Crystal record: BaMgHfSe4 (P4/nbm)

BaMgHfSe4 was derived from BaZnTiSe4 (P4/nbm; itself a constructed crystal) by replacing Zn by Mg, then replacing Ti by Hf.

r2SCAN: meta-GGA DFT (our DFT code), gave the structure
HSE06: hybrid DFT (our DFT code), at the r2SCAN geometry
PBEsol: plane-wave DFT (our DFT code), relaxed for itself
PET-OMAD-S+D3(BJ): machine-learned potential, relaxed for itself

Computing times, on virtual CPUs of a shared Intel Xeon server
Method | k-points | One run
r2SCAN (our DFT code) | 3×3×4 | 2.2 min on 1 CPU
PBEsol (our DFT code) | 3×3×4 | 62 s on 1 CPU
r2SCAN+SOC (our DFT code) | 3×3×4 | 70 s on 4 CPUs
HSE06 (our DFT code) | 2×2×2 | 80 s on 2 CPUs
RS-DDH (our DFT code) | 2×2×2 | 79 s on 2 CPUs
PET-OMAD-S+D3(BJ) | n/a | under 1 s on 1 CPU
One run is the wall time to compute the 14-atom cell from scratch, at fixed geometry with those k-points, plus any analysis of its bands, orbitals and charges, which differs between methods. One run of RS-DDH (our DFT code) leaves out the run for its permittivity.

The crystal is tetragonal (P4/nbm). Its primitive cell in POSCAR format:
BaMgHfSe4
1.0
8.2832 0 0
0 8.2832 0
0 0 6.6303
Hf Mg Se Ba
2 2 8 2
Direct
0.5 0 0
0 0.5 0
0.5 0 0.5
0 0.5 0.5
0.8332 0.6668 0.2381
0.6668 0.8332 0.7619
0.3332 0.8332 0.2381
0.1668 0.6668 0.7619
0.1668 0.3332 0.2381
0.3332 0.1668 0.7619
0.6668 0.1668 0.2381
0.8332 0.3332 0.7619
0 0 0
0.5 0.5 0

Property | r2SCAN | HSE06 | PBEsol | PET-OMAD-S+D3(BJ)
Band gap (eV) | 3.00 | 3.54 | 2.48 | n/a
Formation energy (eV/atom) | −1.695 | n/a | −1.420 | −1.360
Volume per atom (Å³) | 32.49 | n/a | 30.94 | 29.20
Mean static permittivity | 7.4 | n/a | 8.1 | n/a
Bulk modulus (GPa) | n/a | n/a | 26 | 28
Harmonic-mean electron mass (m_e) | 0.783 | n/a | 0.758 | n/a

In r2SCAN the valence edge is mainly Se p. Local-orbital PBEsol in the program SIESTA disagrees on the harmonic-mean electron mass, giving 2.256 m_e.

At 0 K, r2SCAN finds no imaginary vibration at the zone centre.